Relaxed surfaces of Pt5Y3Se (P4/nmm)

Miller indices refer to the conventional cell with roughly a = 4.1 Å, c = 21.2 Å. A slab's termination, or an adsorbate's site, needn't be the most stable one. Unless it was free, the lattice is the bulk crystal's, which may come from another functional.

A (001) slab (10 Pt, 2 Se and 6 Y atoms), relaxed in r2SCAN:
18
Lattice="4.0877 0 0 0 4.0877 0 0 0 34.0602" pbc="T T F"
Se 1.022 1.022 7.606
Y 3.066 3.066 8.219
Y 1.022 1.022 10.713
Pt 3.066 3.066 10.891
Pt 3.066 1.022 12.839
Pt 1.022 3.066 12.839
Y 1.022 1.022 14.949
Pt 3.066 3.066 14.909
Pt 3.066 1.022 17.03
Pt 1.022 3.066 17.03
Y 3.066 3.066 19.111
Pt 1.022 1.022 19.151
Pt 3.066 1.022 21.221
Pt 1.022 3.066 21.221
Pt 1.022 1.022 23.169
Y 3.066 3.066 23.347
Y 1.022 1.022 25.841
Se 3.066 3.066 26.454

A (113) slab (40 Pt, 8 Se and 24 Y atoms), relaxed in r2SCAN:
72
Lattice="5.7809 0 0 2.8905 23.0131 0 0 0 26.7327" pbc="T T F"
Pt 5.781 3.943 7.854
Y 2.89 4.049 7.93
Pt 1.435 1.628 8.474
Pt 4.346 1.628 8.474
Y 5.781 6.468 8.808
Se 2.891 6.929 8.794
Y 2.89 22.145 8.776
Pt 5.781 22.243 8.961
Se 5.781 9.454 9.624
Pt 4.451 19.775 9.576
Pt 7.11 19.775 9.576
Y 2.89 17.337 9.755
Y 2.89 9.886 9.949
Pt 5.781 17.291 9.863
Pt 4.4 14.898 10.431
Pt 7.162 14.898 10.431
Pt 2.89 2.958 10.501
Y 5.781 3.063 10.552
Y 5.781 12.326 10.79
Pt 2.89 12.467 10.802
Pt 1.431 0.587 11.115
Pt 4.35 0.587 11.116
Y 2.891 5.499 11.43
Pt 2.89 21.163 11.45
Se 5.781 5.916 11.612
Y 5.781 21.167 11.637
Pt 4.311 18.629 12.094
Pt 7.251 18.629 12.094
Se 2.89 8.371 12.412
Y 5.781 8.837 12.541
Pt 2.891 16.191 12.459
Y 5.781 16.18 12.555
Pt 4.328 13.682 12.972
Pt 7.233 13.682 12.972
Pt 5.781 1.858 13.201
Y 2.89 1.998 13.279
Y 2.891 11.213 13.454
Pt 5.781 11.353 13.532
Pt 4.343 22.542 13.76
Pt 7.219 22.542 13.76
Y 5.781 4.374 14.192
Y 2.89 20.044 14.178
Se 2.89 4.839 14.321
Pt 5.781 20.033 14.273
Pt 4.361 17.595 14.639
Pt 7.201 17.595 14.639
Se 5.781 7.295 15.121
Y 2.891 15.057 15.096
Y 2.89 7.712 15.303
Pt 5.781 15.061 15.283
Pt 4.35 12.624 15.617
Pt 7.212 12.623 15.617
Pt 2.89 0.743 15.931
Y 5.781 0.885 15.943
Y 5.781 10.147 16.181
Pt 2.891 10.253 16.232
Pt 4.271 21.326 16.302
Pt 7.291 21.326 16.301
Y 2.891 3.325 16.784
Pt 2.89 18.933 16.87
Y 5.781 18.886 16.978
Se 5.781 3.757 17.109
Pt 4.22 16.449 17.157
Pt 7.342 16.449 17.157
Pt 2.89 13.981 17.772
Se 2.89 6.282 17.939
Y 5.781 6.742 17.925
Y 5.781 14.079 17.956
Pt 4.346 11.583 18.259
Pt 7.216 11.583 18.259
Y 2.891 9.162 18.803
Pt 5.781 9.268 18.878

A (213) slab (60 Pt, 12 Se and 36 Y atoms), relaxed in r2SCAN:
108
Lattice="9.1405 0 0 -1.8281 22.0111 0 0 0 27.286" pbc="T T F"
Pt 5.96 17.055 7.904
Pt 4.197 19.22 8.396
Y 6.099 14.496 8.577
Pt 2.217 21.394 8.73
Y -0.508 17.269 8.83
Se 6.02 11.488 8.882
Pt 2.416 1.601 9.142
Pt 6.833 19.482 9.148
Y 0.467 3.757 9.2
Se -0.406 14.315 9.345
Y 5.005 21.731 9.295
Pt 2.246 17.559 9.532
Pt 7.99 6.185 9.618
Y 6.043 8.393 9.778
Pt 4.949 1.856 9.887
Pt 3.158 4.128 9.956
Y -0.507 11.272 10.009
Pt 0.385 19.708 9.956
Pt -1.373 21.941 10.025
Y 2.193 14.979 10.29
Pt 1.485 6.329 10.378
Y 5.041 17.619 10.536
Y 5.962 4.415 10.619
Pt -0.405 8.618 10.58
Pt 7.775 2.111 10.674
Se 2.249 11.947 10.659
Pt 3.167 19.873 10.871
Pt 4.087 6.628 11.036
Se 4.992 14.684 11.174
Y 3.141 0.07 11.319
Pt -1.377 17.989 11.377
Y 2.267 8.945 11.471
Pt 1.345 2.387 11.55
Y 4.988 11.642 11.592
Pt 8.643 4.578 11.76
Pt 5.943 20.136 11.758
Pt 5.97 0.317 12.003
Pt 6.84 6.86 12.014
Y 7.768 15.342 12.005
Pt 5.006 9.005 12.294
Y 1.354 18.072 12.25
Pt 4.14 2.621 12.418
Se 7.746 12.368 12.514
Y 2.292 4.876 12.626
Pt -0.484 20.277 12.709
Y 8.71 0.562 12.857
Pt 0.449 7.13 12.925
Se 1.357 15.145 13.022
Pt 4.098 18.43 13.134
Pt 6.833 2.879 13.204
Y 7.798 9.412 13.174
Pt 5.074 5.131 13.363
Y 1.381 12.138 13.482
Pt 2.278 20.514 13.516
Pt 3.206 7.418 13.77
Y 4.103 15.794 13.804
Pt 2.239 0.79 13.923
Pt 0.479 3.042 14.082
Y 6.827 18.52 14.112
Pt 1.386 9.503 14.152
Se 4.128 12.787 14.264
Y 7.743 5.36 14.429
Pt 5.035 20.802 14.361
Pt 5.968 7.655 14.577
Y 5.021 1.046 14.66
Se 6.879 15.565 14.772
Pt 3.172 3.301 14.868
Y 4.131 9.86 15.036
Pt 0.478 18.928 14.992
Pt 1.343 5.605 15.283
Y 6.857 12.59 15.281
Pt -1.355 21.072 15.272
Pt 7.81 1.344 15.526
Pt -0.458 7.797 15.528
Pt 5.968 3.534 15.736
Y 0.496 16.291 15.694
Y 3.218 18.987 15.815
Pt 6.862 9.943 15.909
Y 4.172 5.852 15.967
Se 0.493 13.249 16.112
Pt 1.397 21.304 16.25
Pt 2.317 8.06 16.415
Pt 8.678 3.81 16.612
Se 3.236 15.985 16.627
Y 1.35 1.506 16.667
Y 0.444 10.313 16.75
Pt 5.89 19.314 16.706
Pt 3.999 21.604 16.908
Y 3.291 12.953 16.996
Pt 4.154 1.793 17.33
Pt 6.857 5.992 17.261
Pt 5.1 8.224 17.33
Y 5.992 16.66 17.277
Pt 2.363 4.066 17.399
Y -0.559 19.539 17.508
Pt 6.635 21.747 17.668
Pt 3.238 10.374 17.754
Se 5.89 13.617 17.941
Y 0.479 6.201 17.991
Y 6.845 2.164 18.086
Pt 4.896 4.321 18.144
Pt 7.792 8.451 18.138
Se -0.536 16.444 18.404
Y 5.993 10.663 18.456
Pt 3.267 6.538 18.556
Y -0.615 13.437 18.709
Pt 1.288 8.712 18.89
Pt -0.476 10.878 19.382

A (111) slab (40 Pt, 8 Se and 24 Y atoms), relaxed in r2SCAN:
72
Lattice="5.7809 0 0 2.8905 21.512 0 0 0 26.1973" pbc="T T F"
Y 2.891 1.438 7.753
Pt 5.781 1.51 7.93
Pt 5.781 5.539 8.276
Y 2.891 5.647 8.359
Pt 4.355 16.495 8.357
Pt 7.207 16.495 8.357
Se 2.89 8.626 8.561
Y 5.781 8.19 8.686
Se 5.781 11.225 8.836
Y 2.89 11.633 9.049
Pt 4.243 20.864 9.04
Pt 7.319 20.864 9.04
Pt 1.453 3.405 9.318
Pt 4.328 3.405 9.318
Y 5.781 14.216 9.33
Pt 2.89 14.299 9.261
Pt 2.891 18.502 9.675
Y 5.781 18.533 9.776
Pt 2.891 1.205 10.56
Y 5.781 1.207 10.703
Pt 4.332 16.183 11.024
Pt 7.23 16.183 11.024
Pt 2.891 5.083 11.102
Y 5.781 5.238 11.138
Y 2.891 7.794 11.447
Se 5.781 8.285 11.529
Pt 4.367 20.358 11.746
Pt 7.194 20.358 11.746
Se 2.89 10.835 11.806
Y 5.781 11.325 11.836
Y 2.89 13.867 12.104
Pt 5.781 14.021 12.183
Pt 1.474 3.008 12.39
Pt 4.307 3.008 12.39
Y 2.89 18.092 12.678
Pt 5.781 18.051 12.685
Y 2.891 0.702 13.519
Pt 5.781 0.742 13.513
Pt 4.306 15.785 13.807
Pt 7.255 15.785 13.807
Pt 5.781 4.773 14.015
Y 2.891 4.926 14.093
Y 5.781 7.468 14.361
Se 2.891 7.959 14.391
Pt 4.304 19.948 14.451
Pt 7.258 19.948 14.451
Se 5.781 10.509 14.668
Y 2.89 10.999 14.75
Y 5.781 13.555 15.059
Pt 2.89 13.711 15.095
Pt 1.449 2.61 15.174
Pt 4.332 2.61 15.174
Y 5.781 17.587 15.494
Pt 2.89 17.589 15.637
Y 5.781 0.26 16.422
Pt 2.89 0.291 16.522
Pt 2.891 4.495 16.936
Y 5.781 4.577 16.868
Pt 4.328 15.388 16.879
Pt 7.234 15.388 16.879
Y 2.891 7.16 17.148
Pt 4.428 19.441 17.157
Pt 7.133 19.441 17.157
Se 5.781 7.568 17.361
Y 5.781 10.604 17.511
Se 2.891 10.167 17.636
Pt 1.426 2.298 17.84
Pt 4.355 2.298 17.84
Y 2.89 13.146 17.838
Pt 5.781 13.254 17.922
Pt 5.781 17.283 18.268
Y 2.89 17.355 18.444

A (112) slab (40 Pt, 8 Se and 24 Y atoms), relaxed in r2SCAN with the first 31 atoms held:
72
Lattice="5.7809 0 0 0 22.0869 0 0 0 27.0947" pbc="T T F"
Pt 1.445 19.817 11.289
Pt 4.336 19.817 11.289
Pt 2.89 4.041 11.503
Y 0 4.2 11.546
Y 0 17.429 12.139
Pt 2.89 17.399 12.131
Y 2.89 6.66 12.214
Se 0 7.162 12.35
Pt 1.445 1.776 12.386
Pt 4.336 1.776 12.386
Se 2.89 9.629 13.019
Pt 1.445 15.015 12.982
Pt 4.336 15.015 12.982
Y 0 10.131 13.155
Y 2.89 21.449 13.229
Pt 0 21.479 13.238
Y 2.89 12.591 13.822
Pt 0 12.751 13.865
Pt 1.445 19.061 14.079
Pt 4.336 19.061 14.079
Pt 0 3.284 14.293
Y 2.89 3.443 14.336
Pt 0 16.642 14.921
Y 2.89 16.672 14.929
Y 0 5.904 15.003
Se 2.89 6.405 15.139
Pt 1.445 1.019 15.176
Pt 4.336 1.019 15.176
Se 0 8.873 15.809
Pt 1.445 14.259 15.772
Pt 4.336 14.259 15.772
Y 2.89 0.792 7.688
Pt 0 0.828 7.832
Pt 1.351 20.578 8.653
Pt 4.43 20.578 8.653
Pt 0 4.859 8.774
Y 2.89 4.948 8.861
Pt 0 18.142 9.328
Y 2.89 18.179 9.261
Pt 1.452 2.573 9.483
Pt 4.329 2.573 9.483
Y 0 7.453 9.524
Se 2.89 7.914 9.489
Se 0 10.466 10.157
Pt 1.386 15.852 10.251
Pt 4.395 15.852 10.251
Pt 2.89 0.183 10.388
Y 2.89 10.899 10.437
Y 0 0.173 10.505
Y 0 13.383 11.015
Pt 2.89 13.55 11.011
Y 2.89 9.334 15.959
Y 0 20.63 16.142
Pt 2.89 20.617 16.186
Y 0 11.859 16.597
Pt 2.89 11.961 16.647
Pt 1.537 18.214 16.752
Pt 4.244 18.214 16.752
Y 0 2.745 17.11
Pt 2.89 2.669 17.14
Pt 2.89 15.864 17.703
Pt 1.442 0.374 17.777
Pt 4.339 0.374 17.777
Y 2.89 5.265 17.751
Y 0 15.977 17.804
Se 0 5.65 18.011
Pt 1.432 13.528 18.5
Pt 4.349 13.528 18.5
Se 2.89 8.21 18.722
Y 0 8.664 18.653
Y 2.89 11.177 19.305
Pt 0 11.277 19.36

A (112) slab (40 Pt, 8 Se and 24 Y atoms), relaxed in r2SCAN with the first 30 atoms held:
72
Lattice="5.7809 0 0 0 22.0869 0 0 0 26.245" pbc="T T F"
Pt 0 18.155 11.281
Y 2.89 18.185 11.289
Y 0 7.417 11.364
Pt 1.445 2.533 11.537
Pt 4.336 2.533 11.537
Se 2.89 7.918 11.5
Pt 1.445 15.772 12.132
Pt 4.336 15.772 12.132
Se 0 10.386 12.169
Y 2.89 10.887 12.305
Y 0 0.119 12.38
Pt 2.89 0.149 12.388
Y 0 13.348 12.972
Pt 2.89 13.507 13.016
Pt 1.445 19.817 13.229
Pt 4.336 19.817 13.229
Pt 2.89 4.041 13.443
Y 0 4.2 13.486
Y 0 17.429 14.079
Pt 2.89 17.399 14.071
Y 2.89 6.66 14.154
Pt 1.445 1.776 14.327
Pt 4.336 1.776 14.327
Se 0 7.162 14.29
Pt 1.445 15.015 14.922
Pt 4.336 15.015 14.922
Se 2.89 9.629 14.959
Y 0 10.131 15.095
Y 2.89 21.449 15.169
Pt 0 21.479 15.178
Pt 2.89 5.582 7.941
Y 0 5.681 7.996
Pt 1.452 21.119 7.999
Pt 4.329 21.119 7.999
Pt 2.89 18.796 8.436
Y 0 18.764 8.459
Se 0 8.63 8.625
Y 2.89 8.184 8.661
Pt 1.456 3.337 8.77
Pt 4.325 3.337 8.77
Pt 0 0.999 9.303
Se 2.89 11.19 9.302
Pt 1.519 16.543 9.426
Pt 4.262 16.543 9.426
Y 2.89 0.916 9.55
Y 0 11.618 9.579
Y 2.89 14.083 10.188
Pt 0 14.257 10.174
Pt 1.428 20.544 10.601
Pt 4.353 20.544 10.601
Pt 0 4.822 10.657
Y 2.89 4.945 10.703
Y 2.89 12.62 15.754
Pt 0 12.735 15.804
Pt 1.427 19.021 16.003
Pt 4.354 19.021 16.003
Pt 0 3.258 16.297
Y 2.89 3.417 16.289
Pt 0 16.638 16.838
Y 0 5.901 16.877
Y 2.89 16.741 16.977
Pt 1.485 0.972 17.073
Pt 4.296 0.972 17.073
Se 2.89 6.354 17.151
Pt 1.458 14.282 17.663
Pt 4.323 14.282 17.663
Se 0 8.945 17.841
Y 2.89 9.398 17.795
Pt 2.89 20.736 17.789
Y 0 20.667 17.875
Y 0 11.919 18.455
Pt 2.89 12.018 18.509

A (112) slab (40 Pt, 8 Se and 24 Y atoms), relaxed in r2SCAN:
72
Lattice="5.7809 0 0 0 22.0869 0 0 0 26.4588" pbc="T T F"
Pt 2.847 5.521 8.024
Pt 4.402 21.179 8.006
Y 5.734 5.632 8.081
Y 0.169 18.949 8.503
Se 5.768 8.592 8.641
Pt 2.987 18.932 8.585
Y 2.873 8.134 8.697
Pt 1.397 3.294 8.878
Pt 4.268 3.284 8.882
Se 2.906 11.181 9.22
Pt 1.579 16.611 9.39
Pt 4.339 16.607 9.387
Y 2.764 0.833 9.477
Pt 5.706 0.943 9.503
Y 0.021 11.637 9.494
Y 2.927 14.13 10.089
Pt 0.035 14.284 10.07
Pt 1.424 20.571 10.564
Pt 4.355 20.576 10.594
Pt 5.742 4.826 10.755
Y 2.852 4.934 10.8
Pt 0.033 18.163 11.243
Y 2.919 18.171 11.337
Y 5.761 7.456 11.406
Se 2.875 7.891 11.547
Pt 1.407 2.516 11.614
Pt 4.293 2.53 11.619
Se 0.014 10.413 12.108
Pt 1.463 15.755 12.093
Pt 4.38 15.757 12.084
Y 2.909 10.888 12.191
Pt 2.876 0.182 12.32
Y 5.773 0.16 12.387
Y 0.033 13.358 12.841
Pt 2.923 13.505 12.908
Pt 1.431 19.796 13.244
Pt 4.35 19.839 13.215
Pt 2.857 4.043 13.551
Y 5.748 4.189 13.618
Y 0.008 17.388 14.072
Pt 2.905 17.366 14.139
Y 2.872 6.66 14.267
Pt 1.401 1.79 14.375
Pt 4.318 1.792 14.366
Se 5.766 7.135 14.351
Pt 1.488 15.017 14.84
Pt 4.374 15.031 14.845
Se 2.906 9.656 14.912
Y 0.02 10.091 15.053
Y 2.862 21.463 15.122
Pt 5.747 21.471 15.216
Y 2.929 12.613 15.659
Pt 0.039 12.721 15.704
Pt 1.426 19.059 15.865
Pt 4.357 19.064 15.895
Pt 5.746 3.263 16.389
Y 2.854 3.418 16.37
Y 5.76 5.911 16.965
Pt 0.075 16.605 16.955
Y 3.017 16.714 16.982
Pt 1.442 0.941 17.072
Pt 4.202 0.936 17.068
Se 2.875 6.367 17.239
Pt 1.513 14.264 17.577
Pt 4.384 14.254 17.581
Se 0.013 8.955 17.818
Y 2.908 9.413 17.762
Pt 2.794 20.702 17.874
Y 5.611 20.686 17.956
Y 0.047 11.915 18.378
Pt 2.934 12.026 18.435
Pt 1.379 18.456 18.453

A (211) slab (60 Pt, 12 Se and 36 Y atoms), relaxed in r2SCAN:
108
Lattice="9.1405 0 0 -3.6562 21.3951 0 0 0 26.0888" pbc="T T F"
Pt 4.144 15.46 7.799
Pt 6.015 4.592 7.926
Se 4.168 9.829 7.992
Pt 1.249 2.526 8.108
Y 4.27 12.829 8.109
Y -2.242 19.813 8.31
Pt 5.93 0.36 8.396
Y 4.173 6.67 8.407
Y 4.038 2.541 8.636
Pt 2.386 17.57 8.602
Pt -0.411 4.646 8.722
Y -2.314 15.53 8.745
Se 6.916 12.536 8.832
Pt 8.735 0.529 9.149
Y 6.794 9.467 9.082
Pt 0.466 19.758 9.057
Pt 6.881 6.788 9.24
Pt 5.096 17.711 9.248
Pt 2.224 4.772 9.407
Pt 6.898 2.593 9.532
Pt 0.452 15.721 9.484
Se 0.419 10.011 9.827
Pt 2.296 0.558 9.949
Y 0.379 13.059 9.873
Y 3.249 19.815 10.022
Pt -1.345 17.809 10.145
Y 0.422 6.962 10.192
Pt 4.96 4.773 10.365
Y 3.232 15.665 10.469
Y 0.438 2.763 10.707
Y 3.154 9.583 10.712
Se 3.179 12.645 10.706
Pt 4.975 0.677 10.876
Pt -3.194 19.889 10.93
Pt 3.162 6.866 11.03
Pt 1.347 17.833 11.141
Pt 7.743 4.949 11.285
Pt 5.956 15.929 11.357
Pt 3.198 2.855 11.471
Y 5.951 13.195 11.604
Se 5.913 10.158 11.723
Pt 7.759 0.674 11.763
Y -0.453 20.018 11.845
Y 5.927 7.123 11.927
Pt 4.146 17.933 12.139
Y 5.96 2.902 12.332
Pt 1.385 5.04 12.25
Y -0.464 15.844 12.254
Pt 1.378 0.801 12.625
Y -0.46 9.761 12.648
Se -0.465 12.818 12.587
Pt 2.31 20.058 12.716
Pt -0.46 7.053 12.921
Pt -2.303 18.024 13.025
Pt 4.131 5.09 13.064
Pt 2.288 16.061 13.167
Pt -0.482 3.056 13.372
Y 2.288 13.352 13.441
Pt 4.107 0.917 13.464
Se 2.293 10.295 13.501
Y 2.292 7.269 13.835
Pt 0.443 18.074 13.838
Y 5.009 20.212 13.757
Pt 6.823 5.181 13.95
Y 2.281 3.095 14.243
Y 5.042 15.99 14.162
Pt 6.866 1.045 14.326
Se 5.056 12.955 14.366
Y 5.017 9.918 14.484
Pt -1.37 20.258 14.618
Pt 5.013 7.184 14.732
Pt 3.226 18.164 14.804
Pt 0.481 5.28 14.948
Pt -1.334 16.247 15.059
Pt 0.509 1.041 15.213
Pt 5.022 3.225 15.159
Se -1.35 10.468 15.383
Y -1.326 13.531 15.377
Y 1.39 20.35 15.382
Y 7.736 7.449 15.62
Pt -3.132 18.34 15.724
Pt 3.173 5.305 15.944
Y 1.406 16.151 15.897
Pt 3.188 1.161 16.14
Y 7.72 3.298 16.067
Y 1.449 10.054 16.215
Se 1.409 13.103 16.261
Pt 1.376 7.393 16.605
Pt 4.07 20.52 16.557
Pt -0.396 18.342 16.682
Pt 5.873 5.402 16.841
Pt 4.088 16.325 16.849
Pt 5.89 1.19 16.94
Pt 1.362 3.356 17.031
Y 4.174 13.646 17.007
Y 4.142 7.583 17.344
Se 4.053 10.577 17.257
Pt 2.239 18.467 17.367
Pt -0.558 5.543 17.487
Y -2.209 20.573 17.453
Pt 8.695 1.358 17.693
Y -2.345 16.443 17.682
Y 4.07 3.301 17.779
Y 6.698 10.284 17.98
Pt 0.58 20.587 17.981
Se 6.8 13.285 18.097
Pt 4.954 18.522 18.162
Pt 6.824 7.654 18.29

A (100) slab (30 Pt, 6 Se and 18 Y atoms), relaxed in r2SCAN:
54
Lattice="4.0877 0 0 0 21.3169 0 0 0 25.5194" pbc="T T F"
Se 1.022 11.897 7.481
Y 1.022 19.352 7.543
Y 1.022 15.158 7.615
Pt 1.022 2.127 7.73
Pt 1.022 6.244 7.706
Pt 3.066 17.2 7.672
Pt 3.066 4.137 7.844
Pt 3.066 0.19 7.906
Y 1.022 8.883 7.867
Y 3.066 12.403 9.42
Pt 3.066 15.167 9.544
Pt 3.066 19.291 9.541
Pt 1.022 17.195 9.618
Y 3.066 6.318 9.733
Y 3.066 2.17 9.797
Pt 1.022 4.244 9.762
Se 3.066 9.347 9.796
Pt 1.022 21.292 9.807
Se 1.022 11.948 11.598
Y 1.022 14.98 11.633
Pt 3.066 17.11 11.637
Y 1.022 19.218 11.703
Pt 3.066 0.023 11.775
Pt 1.022 2.155 11.812
Pt 3.066 4.245 11.833
Pt 1.022 6.184 11.832
Y 1.022 8.899 11.874
Y 3.066 12.418 13.646
Pt 3.066 15.133 13.687
Pt 1.022 17.072 13.687
Pt 3.066 19.162 13.708
Pt 1.022 21.294 13.744
Y 3.066 2.099 13.816
Pt 1.022 4.207 13.882
Y 3.066 6.337 13.886
Se 3.066 9.369 13.922
Pt 3.066 0.025 15.712
Se 1.022 11.97 15.723
Y 1.022 19.147 15.722
Y 1.022 14.999 15.786
Pt 3.066 17.073 15.758
Pt 3.066 4.122 15.901
Pt 1.022 2.026 15.978
Pt 1.022 6.15 15.975
Y 1.022 8.914 16.099
Pt 1.022 21.127 17.614
Y 3.066 12.434 17.652
Pt 1.022 17.18 17.676
Pt 1.022 4.117 17.847
Pt 3.066 15.073 17.813
Pt 3.066 19.19 17.789
Y 3.066 6.159 17.904
Y 3.066 1.965 17.976
Se 3.066 9.42 18.038

A (212) slab (60 Pt, 12 Se and 36 Y atoms), relaxed in r2SCAN:
108
Lattice="9.1405 0 0 1.8281 21.6282 0 0 0 26.7354" pbc="T T F"
Pt 9.583 16.129 7.853
Y 3.18 20.429 8.036
Y 9.725 13.532 8.361
Se 9.669 10.532 8.461
Pt 7.833 18.318 8.504
Pt 8.717 1.031 8.811
Pt 2.469 5.347 8.809
Y 3.128 16.279 8.774
Pt 5.834 20.451 8.932
Pt 6.908 3.164 9.109
Y 9.694 7.425 9.121
Se 3.24 13.315 9.093
Pt 10.513 18.497 9.114
Pt 2.384 1.018 9.536
Pt 5.902 16.533 9.511
Pt 5.147 5.343 9.589
Y 3.161 10.285 9.574
Y 8.65 20.753 9.589
Y 0.522 3.452 9.701
Pt 3.257 7.633 9.961
Pt 4.079 18.608 10.035
Y 5.848 13.913 10.089
Pt 4.975 1.261 10.296
Pt 7.744 5.597 10.267
Se 5.92 10.881 10.265
Y 8.68 16.542 10.505
Pt 3.252 3.441 10.595
Pt 2.25 20.766 10.613
Y 5.934 7.844 10.851
Se 8.65 13.559 10.967
Pt 6.827 18.767 11.009
Pt 1.377 5.756 11.242
Y 8.653 10.515 11.186
Pt 7.707 1.443 11.308
Pt 2.261 16.882 11.355
Y 4.987 20.971 11.594
Y 5.94 3.677 11.697
Pt 8.675 7.836 11.708
Y 2.28 14.182 11.812
Pt 9.58 18.973 11.943
Pt 1.307 1.646 12.049
Pt 4.129 5.933 12.128
Se 2.268 11.175 12.152
Y 4.999 16.871 12.274
Pt 7.782 21.124 12.332
Pt 8.73 3.874 12.461
Y 2.315 8.179 12.613
Se 5.008 13.889 12.817
Pt 4.106 1.762 12.887
Pt 3.14 19.094 12.855
Pt 6.886 6.109 13.046
Y 5.044 10.851 13.093
Pt 7.743 17.166 13.16
Y 2.322 3.989 13.346
Y 10.475 21.348 13.389
Pt 5.054 8.171 13.575
Y 7.752 14.486 13.642
Pt 5.911 19.228 13.689
Pt 6.863 1.946 13.849
Pt 9.657 6.243 13.88
Se 7.789 11.448 13.918
Y 10.482 17.157 14.122
Pt 4.067 21.462 14.275
Pt 5.015 4.212 14.403
Y 7.798 8.466 14.461
Se 1.388 14.162 14.583
Pt 8.668 19.404 14.608
Pt 0.521 2.062 14.686
Pt 3.217 6.364 14.792
Y 1.377 11.155 14.923
Y 5.028 0.031 15.038
Pt 4.121 17.501 15.027
Y 7.81 4.366 15.141
Pt 3.262 2.265 15.427
Pt 1.395 8.455 15.381
Y 4.144 14.821 15.55
Pt 2.279 19.58 15.493
Pt 5.97 6.57 15.726
Se 4.147 11.778 15.768
Y 6.863 17.492 15.884
Pt 7.716 0.268 16.141
Pt 1.406 4.571 16.122
Y 4.117 8.795 16.23
Pt 5.994 2.447 16.439
Se 6.877 14.456 16.471
Pt 5.052 19.74 16.469
Y 6.948 11.424 16.646
Pt 8.718 6.728 16.7
Pt 9.54 17.703 16.775
Y 1.306 0.257 17.034
Y 4.146 4.583 17.146
Pt 7.65 19.994 17.146
Pt 8.585 2.69 17.2
Pt 6.895 8.803 17.224
Y 9.636 15.051 17.161
Pt 4.06 0.545 17.627
Pt 2.284 6.84 17.621
Se 9.556 12.022 17.643
Y 3.103 17.912 17.614
Pt 6.963 4.885 17.803
Pt 2.252 2.677 17.924
Pt 10.327 19.99 17.927
Y 9.669 9.057 17.961
Pt 4.964 7.019 18.232
Se 3.127 14.805 18.275
Y 3.072 11.805 18.375
Y 0.476 4.907 18.699
Pt 3.214 9.207 18.883

A (212) slab (60 Pt, 12 Se and 36 Y atoms), relaxed in r2SCAN:
108
Lattice="9.1405 0 0 1.8281 21.6282 0 0 0 25.9246" pbc="T T F"
Se 6.976 12.766 7.664
Pt 1.232 3.053 7.926
Y 4.227 7.099 8.048
Pt 6.164 1.171 8.325
Pt 9.634 16.2 8.252
Pt 8.865 5.25 8.391
Pt 5.312 18.719 8.366
Y 3.119 20.532 8.394
Y 4.011 2.98 8.525
Y 7.035 10.033 8.453
Y 9.512 13.553 8.596
Pt 6.929 7.288 8.695
Pt 7.892 18.26 8.848
Pt 5.948 21.213 8.759
Pt 2.343 5.327 9.036
Pt 8.731 1.174 9.122
Se 9.695 10.518 9.128
Y 3.148 16.346 9.107
Pt 6.923 3.52 9.175
Se 3.142 13.259 9.468
Pt 10.491 18.542 9.608
Y 9.658 7.577 9.684
Pt 2.225 1.222 9.943
Pt 5.046 5.393 9.917
Pt 5.91 16.536 9.891
Y 5.908 13.832 10.072
Y 8.615 20.703 10.059
Y 3.157 10.307 10.259
Y 0.444 3.482 10.521
Pt 3.215 7.567 10.559
Pt 3.99 18.666 10.587
Pt 4.98 1.361 10.826
Pt 7.75 5.695 10.877
Y 8.696 16.506 10.912
Se 5.949 10.883 10.952
Pt 2.21 20.851 11.042
Pt 3.224 3.61 11.274
Se 8.646 13.544 11.336
Y 5.953 7.88 11.373
Pt 6.851 18.736 11.402
Pt 7.794 1.369 11.748
Pt 2.25 16.833 11.78
Y 5.032 21.001 11.847
Pt 1.428 5.83 11.904
Y 8.713 10.569 11.943
Y 6.002 3.703 12.055
Y 2.275 14.132 12.151
Pt 8.704 7.889 12.363
Pt 9.593 18.942 12.383
Pt 1.376 1.609 12.565
Y 5.011 16.808 12.61
Pt 4.139 5.937 12.698
Pt 7.764 21.09 12.769
Se 2.281 11.186 12.853
Se 5.031 13.842 13.071
Pt 8.689 3.938 13.156
Pt 3.174 19.09 13.226
Y 2.302 8.22 13.315
Pt 4.108 1.791 13.36
Pt 6.86 6.085 13.542
Pt 7.749 17.139 13.561
Y 5.037 10.896 13.774
Y 10.451 21.325 13.87
Y 7.74 14.459 13.981
Pt 5.885 19.197 14.02
Y 2.281 4.027 14.077
Pt 5.062 8.195 14.144
Pt 6.831 2.031 14.176
Pt 9.602 6.291 14.523
Se 7.806 11.484 14.589
Y 10.5 17.148 14.552
Pt 4.089 21.417 14.651
Pt 5.102 4.176 14.883
Y 7.756 8.521 15.012
Se 1.363 14.145 14.973
Pt 8.703 19.333 15.047
Pt 0.504 2.038 15.099
Pt 3.323 6.362 15.338
Pt 4.097 17.461 15.366
Y 6.869 21.546 15.404
Y 4.155 14.72 15.666
Y 7.838 4.324 15.865
Y 1.404 11.195 15.852
Pt 3.259 2.178 15.981
Pt 1.403 8.491 16.033
Pt 2.266 19.634 16.007
Y 6.795 17.451 16.24
Pt 5.962 6.486 16.317
Se 4.17 11.769 16.456
Pt 9.53 21.507 16.749
Pt 5.893 2.226 16.802
Y 4.165 8.681 16.817
Se 6.757 14.509 16.797
Pt 4.969 19.701 16.889
Pt 8.561 6.768 17.077
Pt 1.364 3.815 17.166
Pt 9.524 17.74 17.23
Y 6.941 11.475 17.329
Y 1.473 0.419 17.4
Y 4.194 4.495 17.531
Y 9.418 14.995 17.471
Pt 7.588 19.777 17.534
Pt 8.461 2.228 17.6
Pt 2.001 6.308 17.559
Pt 6.818 8.827 17.673
Y 3.086 17.929 17.876
Pt 4.253 0.346 17.998
Se 9.477 12.262 18.26
